Relaxed structures from a DFT study of an N vacancy near the interface of Si3N4 on the polar faces of Al0.25Ga0.75N

They can include metastable forms and reference structures, such as a clean host or a free molecule. Learned potentials proposed many of the starting structures, and made any amorphous part.

A periodic cell (Al20Ga55H21N145Si50, net moment 1 μB), relaxed in r2SCAN:
291
Lattice="11.4786 0 0 -0.4415 11.4701 0 -0.3003 -0.2072 23.7841" pbc="T T T"
H 7.319 10.293 0.043
N 10.207 1.175 0.499
N 0.06 6.603 0.526
N 9.196 4.382 0.678
N 6.1 4.992 0.746
N 7.016 1.948 0.771
N 3.877 2.678 0.783
N 0.783 3.487 0.832
N 2.138 8.875 0.836
N 10.573 9.659 0.817
N 4.302 11.075 0.79
N 1.648 0.394 0.944
N 3.121 5.779 0.925
N 8.314 7.348 0.907
N 5.256 8.016 0.925
N 7.489 10.398 1.03
Ga 8.766 2.471 1.244
Ga 10.155 7.83 1.317
Al 9.268 10.949 1.33
Ga 6.557 0.257 1.436
Ga 3.363 0.888 1.44
Al 0.416 1.655 1.357
Ga 5.713 3.158 1.386
Ga 2.611 4.062 1.424
Ga 10.979 4.842 1.386
Ga 7.849 5.545 1.429
Al 4.779 6.238 1.442
Ga 1.806 7.019 1.362
Al 0.85 10.166 1.411
Ga 3.91 9.31 1.498
Ga 7.002 8.607 1.55
N 9.238 10.922 3.242
N 0.366 1.738 3.27
N 8.797 2.499 3.251
N 5.673 3.303 3.343
N 10.977 4.827 3.299
N 10.111 7.825 3.279
N 0.868 10.06 3.32
N 6.535 0.192 3.374
N 3.496 0.945 3.38
N 2.591 4.037 3.38
N 7.832 5.531 3.354
N 4.833 6.31 3.364
N 1.746 7.094 3.359
N 3.904 9.307 3.418
N 6.956 8.596 3.454
Ga 1.69 0.43 3.918
Ga 10.105 1.229 3.944
Ga 7.006 2.001 3.933
Ga 9.211 4.272 3.941
Al 3.05 5.81 3.913
Ga 10.555 9.631 3.929
Ga 3.913 2.742 3.983
Ga 0.818 3.503 3.954
Al 6.096 5.04 3.965
Ga -0.025 6.592 3.979
Ga 8.341 7.324 3.97
Al 5.222 8.061 4.01
Al 2.142 8.839 3.99
Ga 7.464 10.419 3.972
Ga 4.348 11.132 4.031
N 6.107 5.035 5.85
N 2.998 5.835 5.839
N 1.693 0.453 5.888
N 10.096 1.222 5.894
N 6.988 1.952 5.9
N 3.896 2.745 5.924
N 0.776 3.538 5.909
N 9.253 4.294 5.892
N -0.031 6.552 5.93
N 8.336 7.352 5.905
N 5.19 8.123 5.888
N 2.163 8.845 5.889
N 10.535 9.643 5.878
N 7.421 10.45 5.92
N 4.368 11.124 5.98
Al 6.546 0.209 6.53
Ga 8.761 2.495 6.512
Ga 5.669 3.254 6.532
Ga 2.568 4.045 6.516
Al 10.982 4.797 6.513
Ga 7.873 5.551 6.491
Ga 4.773 6.312 6.509
Al 1.719 7.089 6.483
Ga 10.113 7.866 6.528
Ga 6.977 8.637 6.499
Al 3.89 9.361 6.518
Ga 0.83 10.138 6.546
Ga 9.21 10.91 6.542
Ga 3.452 0.959 6.559
Ga 0.384 1.733 6.553
N 6.528 0.22 8.432
N 10.982 4.794 8.408
N 7.818 5.557 8.425
N 1.715 7.1 8.371
N 6.938 8.63 8.441
N 3.912 9.335 8.406
N 3.413 1.004 8.52
N 0.408 1.702 8.522
N 8.748 2.506 8.454
N 5.623 3.287 8.488
N 2.601 4.008 8.475
N 4.82 6.32 8.468
N 10.096 7.912 8.468
N 0.837 10.194 8.516
N 9.203 10.916 8.492
Ga 9.19 4.318 9.025
Al 6.099 5.037 9.044
Ga -0.049 6.606 9.023
Ga 8.304 7.363 9.011
Al 5.213 8.099 9.018
Ga 10.078 1.238 9.109
Ga 6.971 2.001 9.096
Al 3.889 2.76 9.096
Ga 0.828 3.52 9.124
Ga 3.009 5.819 9.076
Ga 2.143 8.861 9.107
Ga 7.417 10.414 9.084
Ga 4.301 11.14 9.065
Al 1.708 0.457 9.163
Ga 10.55 9.696 9.188
N 9.175 4.33 10.947
N 6.112 5.015 10.937
N -0.036 6.654 10.945
N 8.322 7.394 10.92
N 5.195 8.111 10.902
N 3.885 2.776 10.994
N 2.946 5.857 11.018
N 7.411 10.428 11.046
N 4.247 11.065 11.005
N 1.67 0.463 11.085
N 10.05 1.305 11.052
N 7.021 1.993 11.069
N 0.793 3.504 11.12
N 2.162 8.819 11.073
N 10.542 9.766 11.204
Ga 10.947 4.879 11.527
Ga 4.766 6.3 11.525
Ga 6.445 0.18 11.605
Al 0.335 1.715 11.65
Al 8.772 2.595 11.576
Ga 5.649 3.246 11.627
Ga 7.841 5.635 11.586
Ga 10.076 7.914 11.6
Ga 6.965 8.614 11.559
Al 3.908 9.285 11.598
Ga 3.454 0.982 11.708
Al 1.652 7.084 11.669
Ga 2.577 4.071 11.755
Ga 9.112 11.036 11.76
Ga 0.926 10.13 11.867
H 0.219 1.509 13.226
H 3.68 1.143 13.283
N 6.053 0.023 13.44
N 8.942 2.971 13.376
N 10.766 5.232 13.449
N 4.981 6.168 13.415
N 8.045 5.797 13.505
N 1.367 7.179 13.537
N 9.956 7.847 13.493
N 6.952 8.327 13.452
N 2.896 4.326 13.621
N 4.029 8.731 13.55
N 5.535 3.189 13.726
N 8.998 0.004 13.803
N 1.55 9.856 13.816
H 6.505 3.458 13.935
H -0.048 4.562 13.878
Si 9.127 4.592 13.939
H 4.226 9.671 13.934
Si 8.36 7.449 14.014
Si 5.458 7.667 14.037
Si -0.243 6.874 14.106
Si 4.488 4.731 14.159
H 0.41 2.668 14.289
Si 2.356 8.367 14.31
H 9.301 10.978 14.353
Si 5.592 1.383 14.454
Si 8.841 1.739 14.547
Si 6.928 11.212 14.501
N 0.515 3.415 14.987
N 7.257 1.423 15.107
Si 2.128 3.944 15.094
Si 0.858 10.62 15.11
N 1.491 0.819 15.39
N 10.632 10.662 15.516
N 9.173 4.334 15.605
N 3.335 2.791 15.672
N 8.417 7.908 15.723
N 4.632 0.547 15.795
N 10.077 1.854 15.765
N -0.414 6.837 15.85
N 5.657 7.721 15.753
N 4.602 4.964 15.866
N 6.549 10.261 15.855
Si 10.592 3.477 16.043
N 2.787 8.052 16.002
Si 2.989 1.232 16.126
Si -0.143 0.813 16.156
H 9.016 5.124 16.218
N 1.902 5.283 16.233
Si 6.994 8.657 16.313
H 6.648 2.722 16.453
Si 4.537 3.466 16.717
Si 9.775 7.618 16.732
N 1.222 9.998 16.743
Si 4.343 7.958 16.759
Si 5.168 10.929 16.826
Si 3.384 5.446 17.032
Si 0.455 5.777 16.987
Si -0.426 10.198 17.139
N 5.969 2.791 17.216
Si 2.454 9.158 17.442
N 4.173 9.609 17.41
N 11.072 4.256 17.455
H 6.836 6.058 17.67
N 2.565 1.359 17.771
N 10.217 8.943 17.788
N -0.191 0.285 17.866
N 9.414 6.462 17.919
H 8.16 2.084 18.047
N 3.532 4.021 18.024
N 4.038 6.716 17.964
N 6.974 8.826 18.042
H 1.881 0.69 18.103
N 6.551 0.154 18.182
Si 6.79 1.893 18.448
N 0.61 6.796 18.403
Si 7.963 6.001 18.62
Si 2.738 2.718 18.78
Si 7.202 10.427 18.817
Si 10.127 3.857 18.947
N 9.932 2.277 19.166
N 8.435 4.496 19.233
Si 10.589 6.519 19.206
N 2.13 8.818 19.193
Si 10.336 0.732 19.299
N 8.861 10.696 19.394
Si 10.04 9.311 19.487
Si 6.473 8.098 19.562
Si 4.257 6.144 19.652
Si 1.607 7.236 19.773
N 3.942 2.187 19.872
N 1.422 3.004 19.871
N 11.006 5.011 19.923
N 5.449 4.871 19.997
N 6.546 2.556 20.056
N 2.557 5.816 20.109
N 7.505 6.868 20.075
N 4.897 7.729 20.215
N 9.909 7.766 20.165
N 6.441 9.737 20.241
Si 7.185 4.137 20.302
N 2.221 0.254 20.363
N -0.05 9.883 20.4
Si 1.689 10.014 20.397
Si 3.9 0.644 20.543
Si 5.01 3.273 20.508
Si 1.161 4.621 20.469
Si 1.173 1.54 20.916
H -0.387 10.707 20.94
Si 4.739 9.252 21
N 11.051 0.824 21.106
Si 8.713 7.343 21.304
N 0.73 7.351 21.408
H 0.166 8.2 21.357
N 3.146 9.752 21.573
Si 7.253 10.057 21.795
N 7.379 4.324 22.042
N 8.354 0.229 22.077
N 8.199 8.713 22.144
N 4.183 0.872 22.245
N 4.605 3.538 22.186
N 0.81 4.792 22.188
N 9.57 6.003 22.204
Si 9.845 1.205 22.392
N 1.735 2.243 22.398
N 10.144 2.997 22.396
H 5.443 6.082 22.376
N 5.521 9.952 22.422
H 7.582 0.782 22.473
Si -0.136 6.206 22.482
Si 8.997 4.372 22.688
Si 3.491 2.352 22.838
Si 5.78 4.7 22.773
Si 4.066 10.791 22.841
Si 0.416 3.303 22.89
H 1.904 8.647 23.599
H 10.228 9.446 23.576
H 7.951 7.296 23.68
H 5 7.874 23.692

A periodic cell (Al20Ga55H21N145Si50, charge -2, net moment 1 μB), relaxed in r2SCAN:
291
Lattice="11.4786 0 0 -0.4415 11.4701 0 -0.3003 -0.2072 23.7841" pbc="T T T"
H 7.341 10.271 0.025
N 10.209 1.166 0.487
N 0.052 6.592 0.509
N 9.185 4.375 0.669
N 6.084 4.98 0.732
N 7.01 1.942 0.768
N 3.873 2.661 0.769
N 0.774 3.476 0.822
N 2.126 8.863 0.839
N 10.566 9.65 0.81
N 4.29 11.056 0.814
N 3.113 5.767 0.924
N 8.301 7.339 0.899
N 5.243 8.011 0.907
N 1.642 0.383 0.953
N 7.479 10.39 1.017
Ga 8.761 2.46 1.235
Ga 1.795 7.01 1.347
Ga 10.147 7.817 1.306
Al 9.26 10.943 1.316
Ga 6.539 0.245 1.412
Ga 3.36 0.877 1.441
Al 0.41 1.646 1.35
Ga 5.703 3.146 1.376
Ga 2.606 4.045 1.409
Ga 10.97 4.835 1.377
Ga 7.835 5.535 1.416
Al 4.772 6.233 1.427
Al 0.844 10.153 1.409
Ga 6.987 8.599 1.538
Ga 3.896 9.293 1.506
N 8.79 2.493 3.246
N 9.232 10.915 3.231
N 0.361 1.731 3.266
N 5.665 3.296 3.339
N 10.971 4.818 3.294
N 7.822 5.523 3.345
N 10.104 7.816 3.272
N 0.862 10.048 3.32
N 6.529 0.183 3.363
N 3.491 0.938 3.384
N 2.586 4.027 3.372
N 4.827 6.304 3.355
N 1.74 7.085 3.353
N 6.946 8.59 3.445
N 3.897 9.294 3.427
Ga 1.683 0.421 3.912
Ga 10.098 1.223 3.936
Ga 7.001 1.992 3.924
Ga 0.812 3.496 3.949
Ga 9.205 4.266 3.936
Al 3.044 5.801 3.901
Ga 10.546 9.622 3.923
Ga 3.907 2.735 3.98
Al 6.09 5.032 3.958
Ga -0.031 6.582 3.971
Ga 8.334 7.317 3.961
Al 5.216 8.052 4.008
Al 2.136 8.827 3.988
Ga 7.458 10.413 3.963
Ga 4.346 11.124 4.026
N 6.103 5.028 5.846
N 2.996 5.828 5.834
N 1.692 0.445 5.886
N 10.094 1.214 5.89
N 6.982 1.944 5.899
N 3.894 2.738 5.925
N 0.774 3.531 5.909
N 9.25 4.288 5.892
N -0.031 6.542 5.927
N 8.331 7.345 5.901
N 5.187 8.114 5.888
N 2.161 8.835 5.89
N 10.532 9.635 5.876
N 7.417 10.443 5.918
N 4.367 11.115 5.98
Al 6.543 0.202 6.528
Ga 8.758 2.488 6.507
Ga 5.667 3.247 6.529
Ga 2.565 4.038 6.515
Al 10.979 4.79 6.51
Ga 7.871 5.545 6.489
Ga 4.77 6.305 6.507
Al 1.716 7.08 6.479
Ga 10.109 7.856 6.521
Ga 6.975 8.631 6.497
Al 3.888 9.353 6.515
Ga 0.827 10.131 6.543
Ga 9.207 10.903 6.538
Ga 3.449 0.951 6.557
Ga 0.381 1.725 6.55
N 6.526 0.216 8.434
N 10.983 4.788 8.409
N 7.814 5.551 8.427
N 1.716 7.093 8.37
N 6.936 8.625 8.444
N 3.912 9.329 8.407
N 3.413 1 8.524
N 0.409 1.696 8.524
N 8.747 2.501 8.454
N 5.62 3.284 8.491
N 2.602 4.004 8.479
N 4.819 6.315 8.47
N 10.095 7.903 8.466
N 0.84 10.188 8.516
N 9.202 10.911 8.492
Ga 9.19 4.312 9.024
Al 6.098 5.032 9.046
Ga -0.049 6.6 9.021
Ga 8.304 7.357 9.01
Al 5.213 8.094 9.019
Ga 10.078 1.232 9.108
Ga 6.971 1.998 9.094
Al 3.888 2.755 9.099
Ga 0.828 3.513 9.124
Ga 3.01 5.814 9.078
Ga 2.143 8.855 9.107
Ga 7.418 10.41 9.085
Ga 4.301 11.134 9.065
Al 1.707 0.451 9.164
Ga 10.551 9.687 9.185
N 9.179 4.327 10.949
N 6.114 5.013 10.941
N -0.03 6.649 10.947
N 8.325 7.388 10.921
N 5.198 8.108 10.905
N 3.887 2.773 10.999
N 2.95 5.854 11.023
N 4.249 11.06 11.009
N 1.67 0.46 11.085
N 10.053 1.303 11.054
N 7.025 1.993 11.072
N 0.799 3.501 11.124
N 2.169 8.813 11.078
N 7.414 10.426 11.05
N 10.549 9.759 11.205
Ga 10.952 4.875 11.529
Ga 4.77 6.297 11.529
Ga 6.448 0.18 11.605
Al 0.337 1.712 11.649
Al 8.777 2.592 11.578
Ga 5.652 3.244 11.629
Ga 7.845 5.632 11.589
Ga 10.081 7.911 11.597
Ga 6.971 8.611 11.559
Al 3.912 9.281 11.603
Ga 3.453 0.977 11.712
Al 1.656 7.081 11.674
Ga 2.58 4.068 11.762
Ga 9.122 11.028 11.763
Ga 0.927 10.125 11.872
H 0.226 1.531 13.228
H 3.653 1.133 13.284
N 6.064 0.04 13.442
N 8.953 2.968 13.38
N 4.988 6.168 13.421
N 10.774 5.23 13.455
N 8.053 5.794 13.511
N 1.375 7.175 13.544
N 9.963 7.842 13.493
N 6.96 8.319 13.452
N 2.899 4.333 13.63
N 4.038 8.728 13.557
N 5.542 3.192 13.735
N 9.01 0.006 13.816
N 1.563 9.847 13.826
H 6.512 3.466 13.934
H -0.04 4.562 13.883
Si 9.135 4.589 13.944
H 4.231 9.667 13.944
Si 8.369 7.448 14.019
Si 5.467 7.665 14.045
Si -0.236 6.874 14.113
Si 4.491 4.734 14.169
H 0.423 2.676 14.297
Si 2.364 8.362 14.326
H 9.312 10.975 14.361
Si 5.615 1.393 14.471
Si 6.939 11.217 14.502
Si 8.859 1.736 14.553
N 0.526 3.421 14.998
N 7.276 1.425 15.112
Si 2.139 3.95 15.109
Si 0.875 10.613 15.12
N 1.509 0.816 15.373
N 10.651 10.662 15.525
N 9.178 4.332 15.61
N 3.345 2.788 15.669
N 8.43 7.915 15.725
N 4.652 0.552 15.796
N 10.097 1.856 15.765
N 5.664 7.719 15.758
N 6.551 10.256 15.839
N 4.602 4.965 15.874
N -0.403 6.845 15.855
N 2.79 8.055 16.014
Si 3.003 1.227 16.119
Si 10.602 3.48 16.054
Si -0.117 0.818 16.154
H 9.022 5.122 16.222
N 1.913 5.28 16.257
Si 7.002 8.659 16.321
H 6.689 2.8 16.449
Si 4.549 3.462 16.715
Si 9.788 7.634 16.743
Si 4.345 7.958 16.763
N 1.243 10.005 16.757
Si 5.191 10.933 16.831
Si 0.464 5.787 17.001
Si 3.396 5.431 17.065
N 5.996 2.813 17.198
Si -0.404 10.211 17.154
N 4.187 9.613 17.407
N 11.075 4.272 17.458
Si 2.466 9.17 17.485
H 6.853 6.064 17.656
N 2.576 1.345 17.755
N 10.241 8.953 17.8
N -0.159 0.307 17.86
N 9.422 6.48 17.926
H 8.182 2.125 18.019
N 3.553 3.992 18.031
N 4.043 6.719 17.968
N 6.999 8.844 18.035
N 6.604 0.176 18.148
H 1.947 0.645 18.123
Si 6.819 1.913 18.43
N 0.614 6.81 18.412
Si 7.96 6.04 18.628
Si 2.798 2.669 18.799
Si 7.261 10.45 18.799
Si 10.127 3.877 18.954
N 9.944 2.294 19.148
Si 10.593 6.53 19.224
N 2.127 8.835 19.236
Si 10.371 0.755 19.297
N 8.447 4.539 19.252
N 8.913 10.728 19.369
Si 10.051 9.328 19.506
Si 6.45 8.167 19.59
Si 4.273 6.227 19.684
N 4.032 2.083 19.823
Si 1.609 7.246 19.791
N 1.488 2.996 19.883
N -0.449 5.014 19.922
N 6.58 2.585 20.034
N 5.438 4.886 20.006
N 2.571 5.834 20.113
N 7.469 6.898 20.074
N 9.882 7.776 20.17
N 4.861 7.859 20.186
N 6.525 9.793 20.207
N 2.255 0.231 20.348
Si 7.173 4.176 20.298
Si 4 0.495 20.503
Si 5.016 3.244 20.482
Si 1.193 4.616 20.466
N -0.066 9.872 20.46
Si 1.68 10 20.509
Si 4.59 9.552 20.81
Si 1.224 1.513 20.914
H -0.402 10.717 20.967
N 11.072 0.841 21.086
Si 8.679 7.363 21.31
N 0.703 7.331 21.394
H 0.156 8.193 21.366
N 2.981 9.656 21.755
Si 7.188 10.068 21.791
N 7.363 4.337 22.041
N 8.354 0.236 22.064
N 4.159 0.828 22.238
N 4.596 3.505 22.16
N 0.811 4.78 22.181
N 9.554 6.002 22.192
N 8.152 8.72 22.165
N 5.45 10.011 22.334
H 7.587 0.804 22.447
Si 9.846 1.201 22.375
N 1.73 2.226 22.405
N 10.133 2.995 22.386
H 5.393 6.065 22.372
Si -0.15 6.191 22.466
Si 8.983 4.371 22.681
Si 3.492 2.302 22.818
Si 5.753 4.686 22.756
Si 0.411 3.289 22.877
Si 3.978 10.736 22.86
H 1.931 8.667 23.601
H 10.227 9.438 23.569
H 7.934 7.299 23.674
H 4.969 7.891 23.672

A periodic cell (Al20Ga55H21N145Si50, charge +3), relaxed in HSE06:
291
Lattice="11.4786 0 0 -0.4415 11.4701 0 -0.3003 -0.2072 23.7841" pbc="T T T"
H 7.227 10.321 0.102
N 10.189 1.153 0.428
N 0.048 6.606 0.53
N 6.742 1.646 0.557
N 9.132 4.339 0.662
N 6.062 4.931 0.743
N 3.785 2.708 0.832
N 0.735 3.508 0.841
N 2.159 8.903 0.834
N 10.591 9.641 0.835
N 3.096 5.789 0.921
N 8.314 7.305 0.916
N 5.264 8.018 0.915
N 4.444 11.176 0.931
N 1.652 0.398 0.95
Ga 8.714 2.394 1.137
N 7.513 10.36 1.07
Al 0.416 1.656 1.361
Ga 5.621 3.106 1.387
Ga 10.931 4.841 1.407
Ga 7.808 5.513 1.447
Ga 1.804 7.045 1.385
Ga 10.151 7.821 1.352
Al 0.86 10.171 1.439
Al 9.29 10.908 1.352
Ga 3.358 0.875 1.499
Ga 2.551 4.106 1.488
Al 4.746 6.239 1.466
Ga 3.939 9.362 1.454
Ga 7.016 8.559 1.58
Ga 6.629 0.117 1.772
N 8.72 2.449 3.142
N 0.338 1.732 3.266
N 5.668 3.259 3.319
N 10.942 4.813 3.305
N 10.098 7.81 3.299
N 0.867 10.057 3.336
N 9.235 10.896 3.256
N 3.48 0.936 3.424
N 2.567 4.037 3.414
N 7.807 5.506 3.356
N 4.816 6.296 3.371
N 1.731 7.089 3.366
N 3.907 9.309 3.396
N 6.955 8.575 3.474
N 6.564 0.171 3.594
Ga 10.078 1.211 3.935
Ga 9.179 4.239 3.926
Ga 1.667 0.424 3.955
Ga 6.993 2.01 4.029
Ga 3.888 2.733 4.019
Ga 0.789 3.494 3.981
Al 6.074 5.02 3.975
Al 3.031 5.81 3.951
Ga -0.038 6.578 4.003
Ga 8.333 7.294 4
Al 5.209 8.055 4.026
Al 2.147 8.833 4.002
Ga 10.564 9.61 3.957
Ga 7.506 10.357 4.077
Ga 4.307 11.106 4.103
N 1.68 0.444 5.912
N 10.077 1.211 5.884
N 3.889 2.736 5.946
N 0.764 3.522 5.923
N 9.237 4.261 5.874
N 6.092 5.012 5.853
N 2.988 5.824 5.86
N -0.041 6.536 5.942
N 8.329 7.326 5.923
N 5.183 8.11 5.9
N 2.161 8.833 5.901
N 10.534 9.628 5.897
N 6.981 1.952 5.954
N 7.431 10.416 5.989
N 4.351 11.109 6.029
Ga 2.555 4.035 6.541
Al 10.968 4.78 6.524
Ga 7.863 5.524 6.502
Ga 4.764 6.3 6.528
Al 1.71 7.077 6.503
Ga 6.968 8.602 6.541
Al 6.541 0.187 6.564
Ga 3.437 0.951 6.597
Ga 0.368 1.72 6.573
Ga 8.761 2.48 6.551
Ga 5.651 3.249 6.577
Ga 10.105 7.849 6.551
Al 3.885 9.339 6.554
Ga 0.829 10.125 6.571
Ga 9.22 10.898 6.578
N 10.972 4.777 8.418
N 7.815 5.537 8.434
N 1.71 7.083 8.388
N 3.912 9.316 8.437
N 6.526 0.203 8.46
N 0.403 1.688 8.54
N 8.747 2.488 8.48
N 5.617 3.273 8.52
N 2.595 3.996 8.494
N 4.815 6.304 8.482
N 10.092 7.898 8.485
N 6.936 8.607 8.472
N 0.838 10.182 8.54
N 9.208 10.906 8.518
N 3.411 0.994 8.553
Ga 9.184 4.301 9.043
Ga -0.055 6.59 9.033
Ga 8.304 7.343 9.033
Al 5.213 8.078 9.045
Ga 10.079 1.225 9.135
Ga 6.967 1.984 9.117
Al 3.881 2.753 9.125
Ga 0.824 3.507 9.137
Al 6.096 5.026 9.064
Ga 3.007 5.805 9.094
Ga 2.141 8.842 9.12
Ga 7.419 10.393 9.097
Ga 4.3 11.122 9.081
Al 1.704 0.447 9.188
Ga 10.55 9.678 9.205
N 8.326 7.38 10.942
N 5.201 8.09 10.929
N 3.885 2.768 11.031
N 9.172 4.314 10.962
N 6.112 5.006 10.953
N 2.949 5.839 11.04
N -0.041 6.638 10.958
N 4.252 11.048 11.03
N 1.686 0.46 11.132
N 10.056 1.293 11.076
N 7.017 1.971 11.089
N 0.798 3.497 11.134
N 2.163 8.799 11.084
N 7.42 10.406 11.058
N 10.545 9.751 11.224
Ga 10.944 4.863 11.526
Ga 4.767 6.282 11.546
Ga 6.462 0.151 11.615
Al 8.767 2.579 11.582
Ga 5.661 3.242 11.639
Ga 7.841 5.623 11.591
Ga 10.079 7.898 11.618
Ga 6.97 8.598 11.577
Al 3.909 9.261 11.604
Ga 3.485 0.973 11.688
Al 0.336 1.717 11.667
Al 1.649 7.065 11.67
Ga 2.574 4.066 11.782
Ga 9.115 11.022 11.756
Ga 0.928 10.108 11.857
H 3.914 1.2 13.342
H 0.211 1.544 13.25
N 8.907 2.964 13.385
N 4.988 6.143 13.444
N 6.063 -0.038 13.45
N 10.764 5.199 13.455
N 8.042 5.788 13.511
N 1.365 7.148 13.548
N 9.963 7.82 13.521
N 6.958 8.32 13.482
N 4.033 8.698 13.562
N 5.538 3.182 13.733
N 2.906 4.309 13.668
N 8.962 0.021 13.831
N 1.573 9.833 13.801
H -0.048 4.538 13.87
Si 9.115 4.58 13.929
H 4.228 9.643 13.93
H 6.506 3.423 13.967
Si 8.361 7.425 14.021
Si 5.467 7.644 14.043
Si -0.242 6.833 14.106
Si 4.509 4.703 14.181
H 0.43 2.69 14.292
Si 2.366 8.333 14.29
Si 5.493 1.34 14.369
H 9.275 11.006 14.364
Si 8.78 1.741 14.549
Si 6.909 11.215 14.536
N 0.538 3.396 15.033
N 7.188 1.42 15.134
Si 2.157 3.923 15.139
Si 0.866 10.616 15.063
N 1.497 0.819 15.361
N 10.636 10.675 15.473
N 9.167 4.33 15.6
N 3.366 2.754 15.703
N 8.419 7.871 15.746
N 4.611 0.497 15.791
N 10.039 1.852 15.767
N 5.667 7.699 15.765
N 4.643 4.918 15.913
N -0.403 6.763 15.864
N 6.574 10.267 15.923
Si 10.578 3.468 16.011
N 2.793 7.986 15.996
Si -0.142 0.827 16.074
Si 2.992 1.19 16.114
H 9.016 5.129 16.197
Si 6.999 8.632 16.321
N 1.94 5.204 16.351
H 6.579 2.196 16.641
Si 4.596 3.407 16.712
Si 9.791 7.571 16.721
N 1.226 10.002 16.689
Si 4.356 7.915 16.766
Si 5.137 10.88 16.797
Si 0.457 5.722 17.01
Si 3.444 5.378 17.115
Si -0.419 10.204 17.081
N 5.937 2.612 17.349
Si 2.443 9.108 17.334
N 4.158 9.57 17.38
N 11.026 4.198 17.469
H 6.796 6.092 17.72
N 10.246 8.925 17.73
N -0.177 0.316 17.817
N 2.557 1.272 17.774
N 9.405 6.448 17.95
H 1.71 0.754 17.993
N 4.092 6.689 18.015
H 8.977 2.141 18.124
N 3.642 3.927 18.085
N 6.958 8.817 18.068
N 6.476 0.149 18.265
N 0.573 6.703 18.439
Si 7.943 6.027 18.641
Si 5.976 1.723 18.797
Si 2.835 2.609 18.764
Si 7.202 10.416 18.793
N 9.609 2.207 18.923
Si 10.048 3.893 18.903
N 2.029 8.77 19.037
Si 10.322 0.691 19.231
N 8.382 4.491 19.232
Si 10.565 6.482 19.243
N 8.869 10.692 19.302
Si 10.048 9.301 19.395
Si 6.48 8.103 19.606
N 4.253 1.898 19.71
Si 4.261 6.229 19.727
Si 1.571 7.252 19.743
N 1.595 3.04 19.895
N 10.978 4.924 19.939
Si 1.72 10.16 20.024
N 5.424 4.862 20.063
N 2.559 5.862 20.118
N 7.51 6.873 20.12
N 6.551 2.549 20.205
N 9.917 7.797 20.164
N -0.009 9.972 20.191
Si 7.137 4.175 20.328
N 4.913 7.825 20.33
N 6.537 9.751 20.27
N 2.119 0.386 20.406
Si 1.202 4.66 20.468
Si 4.971 3.267 20.595
N 3.492 10.329 20.561
Si 3.757 0.532 20.793
H -0.334 10.721 20.807
N 10.979 1.005 20.931
Si 1.116 1.648 20.902
Si 4.899 9.501 20.955
Si 8.728 7.402 21.326
H 0.162 8.235 21.323
N 0.72 7.388 21.388
H 7.712 0.973 21.508
Si 7.356 10.164 21.803
N 8.415 0.349 21.915
N 7.33 4.364 22.058
N 4.457 3.593 22.195
N 0.807 4.828 22.178
N 9.559 6.037 22.203
N 8.248 8.795 22.166
Si 9.84 1.286 22.348
N 4.155 0.989 22.366
N 1.639 2.275 22.421
N 10.113 3.055 22.378
H 5.372 6.117 22.413
N 5.629 10.359 22.38
Si -0.141 6.239 22.497
Si 8.955 4.419 22.695
Si 5.715 4.733 22.779
Si 3.348 2.433 22.916
Si 0.363 3.369 22.913
Si 5.339 0.189 23.308
H 1.872 8.673 23.599
H 10.245 9.425 23.598
H 7.956 7.245 23.694
H 5.015 7.817 23.682
